Relaxed point defects in NbTiNiCoSi2 (Pmn21)

Each is one defect in a periodic cell, named by the atoms that it adds and removes. Nearby atoms may have rearranged, and its site needn't be the most stable one. Unless it was free, the lattice is the bulk crystal's, which may come from another functional.

One Ti vacancy (Co8Nb8Ni8Si16Ti7, net moment 1.9 μB), relaxed in r2SCAN:
47
Lattice="0 6.1708 -6.9817 0 6.1708 6.9817 7.279 -6.1708 0" pbc="T T T"
Si 3.673 3.254 -6.135
Nb 5.464 1.433 -5.709
Ti 1.787 4.483 -4.761
Si 0 6.317 -4.296
Co 3.661 2.412 -3.887
Co 0 8.611 -3.936
Ni 5.429 0.646 -3.044
Ni 1.85 6.817 -3.044
Si 1.811 2.933 -2.676
Si 5.523 2.865 -2.569
Nb 0 4.733 -2.221
Nb 3.631 4.719 -2.208
Ti 0 1.695 -1.256
Ti 3.616 1.695 -1.237
Ti 3.663 7.866 -1.237
Si 1.828 -0.113 -0.82
Si 5.509 -0.036 -0.847
Si 1.77 6.135 -0.847
Si 5.451 6.058 -0.82
Co 5.467 -2.375 -0.425
Co 1.812 3.796 -0.425
Co 5.415 3.792 -0.405
Co 1.864 9.962 -0.405
Ni 0 5.525 0.443
Ni 3.665 -0.656 0.452
Ni 3.614 5.515 0.452
Ni 0 11.677 0.46
Si 0 9.367 0.699
Si 0 3.246 0.826
Si 3.606 3.254 0.847
Nb 1.815 1.433 1.273
Nb 5.414 1.459 1.282
Nb 1.865 7.63 1.282
Ti 5.492 4.483 2.221
Ti 5.47 -1.716 2.278
Ti 1.809 4.455 2.278
Si 3.639 0.109 2.661
Si 0 6.292 2.654
Si 3.64 6.28 2.661
Co 0 8.573 3.027
Co 3.618 2.412 3.095
Ni 5.464 0.657 3.941
Ni 1.815 6.828 3.941
Si 5.468 2.933 4.306
Si 1.756 2.865 4.413
Nb 0 4.724 4.793
Nb 3.648 4.719 4.774

One Nb vacancy (Co8Nb7Ni8Si16Ti8, net moment 1.3 μB), relaxed in r2SCAN:
47
Lattice="0 6.1708 -6.9817 0 6.1708 6.9817 7.279 -6.1708 0" pbc="T T T"
Si 3.632 3.219 -6.179
Nb 5.462 1.403 -5.772
Ti 1.809 4.489 -4.768
Si 0 6.309 -4.339
Co 3.686 2.425 -3.927
Co 0 8.601 -3.919
Ni 5.47 0.692 -3.05
Ni 1.809 6.863 -3.05
Si 1.823 2.927 -2.697
Si 5.536 3.026 -2.629
Nb 0 4.738 -2.238
Nb 3.609 4.728 -2.24
Ti 0 1.7 -1.284
Ti 3.637 1.671 -1.294
Ti 3.642 7.841 -1.294
Ti 0 7.873 -1.262
Si 1.756 -0.198 -0.93
Si 5.523 5.973 -0.93
Si 5.468 -0.117 -0.828
Si 1.811 6.054 -0.828
Co 5.464 -2.409 -0.435
Co 1.815 3.762 -0.435
Co 5.426 3.753 -0.441
Co 1.853 9.924 -0.441
Ni 3.623 -0.66 0.418
Ni 3.656 5.511 0.418
Ni 0 11.694 0.426
Ni 0 5.494 0.463
Si 0 3.226 0.829
Si 3.647 3.219 0.802
Si 0 9.43 0.793
Nb 1.817 1.403 1.21
Nb 5.487 1.435 1.281
Nb 1.792 7.605 1.281
Ti 5.422 -1.696 2.194
Ti 1.857 4.475 2.194
Ti 5.47 4.489 2.214
Si 3.615 0.132 2.646
Si 3.664 6.302 2.646
Si 0 6.246 2.756
Co 0 8.547 3.042
Co 3.593 2.425 3.055
Ni 5.43 0.668 3.909
Ni 1.849 6.839 3.909
Si 5.456 2.927 4.284
Si 1.743 3.026 4.353
Nb 3.67 4.728 4.742

One Co vacancy (Co7Nb8Ni8Si16Ti8), relaxed in r2SCAN:
47
Lattice="0 6.1708 -6.9817 0 6.1708 6.9817 7.279 -6.1708 0" pbc="T T T"
Si 3.632 3.225 -6.171
Nb 5.501 1.45 -5.697
Ti 1.811 4.492 -4.755
Si 0 6.358 -4.281
Co 3.69 2.399 -3.931
Ni 5.428 0.633 -3.03
Ni 1.851 6.804 -3.03
Si 1.838 2.946 -2.683
Si 5.557 2.905 -2.726
Nb 0 4.746 -2.231
Nb 3.68 4.713 -2.209
Ti 0 1.705 -1.284
Ti 3.668 1.696 -1.282
Ti 3.611 7.866 -1.282
Ti 0 7.867 -1.236
Si 1.815 -0.096 -0.818
Si 5.447 -0.123 -0.834
Si 1.832 6.047 -0.834
Si 5.464 6.075 -0.818
Co 5.441 -2.391 -0.44
Co 1.838 3.78 -0.44
Co 5.463 3.781 -0.422
Co 1.816 9.951 -0.422
Ni 0 5.516 0.434
Ni 3.631 -0.658 0.45
Ni 3.648 5.513 0.45
Ni 0 11.669 0.451
Si 3.647 3.225 0.811
Si 0 3.255 0.782
Si 0 9.406 0.83
Nb 5.467 1.434 1.268
Nb 1.778 1.45 1.285
Nb 1.812 7.605 1.268
Ti 5.431 -1.665 2.188
Ti 1.848 4.506 2.188
Ti 5.468 4.492 2.227
Si 3.642 0.118 2.665
Si 0 6.275 2.665
Si 3.637 6.289 2.665
Co 3.589 2.399 3.051
Co 0 8.57 3.067
Ni 5.457 0.676 3.938
Ni 1.822 6.846 3.938
Si 1.722 2.905 4.255
Si 5.441 2.946 4.299
Nb 0 4.725 4.764
Nb 3.599 4.713 4.773

One Ni vacancy (Co8Nb8Ni7Si16Ti8), relaxed in r2SCAN:
47
Lattice="0 6.1708 -6.9817 0 6.1708 6.9817 7.279 -6.1708 0" pbc="T T T"
Si 3.622 3.22 -6.165
Nb 5.476 1.444 -5.724
Ti 1.813 4.481 -4.754
Si 0 6.294 -4.318
Co 3.652 2.4 -3.923
Co 0 8.578 -3.936
Ni 5.462 0.673 -3.036
Ni 1.817 6.843 -3.036
Si 1.831 2.931 -2.677
Si 5.463 2.96 -2.681
Nb 0 4.734 -2.218
Nb 3.611 4.747 -2.217
Ti 0 1.689 -1.272
Ti 3.672 1.673 -1.277
Ti 3.607 7.844 -1.277
Ti 0 7.852 -1.281
Si 5.561 -0.164 -0.756
Si 1.831 -0.12 -0.832
Si 1.718 6.007 -0.756
Si 5.448 6.051 -0.832
Co 5.418 -2.442 -0.443
Co 1.861 3.729 -0.443
Co 5.467 3.775 -0.435
Co 1.812 9.946 -0.435
Ni 3.666 -0.671 0.444
Ni 3.613 5.5 0.444
Ni 0 11.673 0.442
Si 3.657 3.22 0.817
Si 0 3.312 0.751
Si 0 9.388 0.812
Nb 1.803 1.444 1.258
Nb 5.45 1.447 1.297
Nb 1.829 7.618 1.297
Ti 5.465 -1.684 2.195
Ti 1.814 4.487 2.195
Ti 5.466 4.481 2.228
Si 0 6.293 2.618
Si 3.627 0.118 2.658
Si 3.652 6.289 2.658
Co 3.627 2.4 3.059
Co 0 8.575 3.073
Ni 5.455 0.664 3.935
Ni 1.824 6.835 3.935
Si 5.448 2.931 4.305
Si 1.816 2.96 4.301
Nb 0 4.758 4.743
Nb 3.668 4.747 4.765

One Si vacancy (Co8Nb8Ni8Si15Ti8), relaxed in r2SCAN:
47
Lattice="0 6.1708 -6.9817 0 6.1708 6.9817 7.279 -6.1708 0" pbc="T T T"
Si 3.684 3.179 -6.169
Nb 5.6 1.381 -5.634
Ti 1.854 4.477 -4.807
Co 3.617 2.414 -3.924
Co 0 8.524 -3.939
Ni 5.53 0.631 -3.05
Ni 1.749 6.802 -3.05
Si 5.456 2.913 -2.685
Si 1.8 2.968 -2.674
Nb 0 4.872 -2.359
Nb 3.659 4.731 -2.221
Ti 3.631 1.671 -1.283
Ti 3.648 7.842 -1.283
Ti 0 7.869 -1.274
Ti 0 1.703 -1.249
Si 1.803 -0.127 -0.81
Si 5.456 -0.137 -0.832
Si 1.823 6.034 -0.832
Si 5.476 6.043 -0.81
Co 5.483 -2.412 -0.439
Co 1.796 3.759 -0.439
Co 5.446 3.751 -0.435
Co 1.833 9.922 -0.435
Ni 0 5.498 0.415
Ni 3.635 -0.691 0.451
Ni 3.644 5.48 0.451
Ni 0 11.633 0.462
Si 3.595 3.179 0.813
Si 0 3.253 0.834
Si 0 9.394 0.83
Nb 1.68 1.381 1.348
Nb 5.444 1.426 1.257
Nb 1.835 7.597 1.257
Ti 5.442 -1.683 2.229
Ti 1.837 4.488 2.229
Ti 5.425 4.477 2.175
Si 3.611 0.138 2.679
Si 0 6.294 2.653
Si 3.668 6.309 2.679
Co 3.662 2.414 3.058
Co 0 8.597 3.052
Ni 5.461 0.677 3.938
Ni 1.818 6.848 3.938
Si 1.823 2.913 4.297
Si 5.479 2.968 4.308
Nb 0 4.714 4.747
Nb 3.62 4.731 4.761
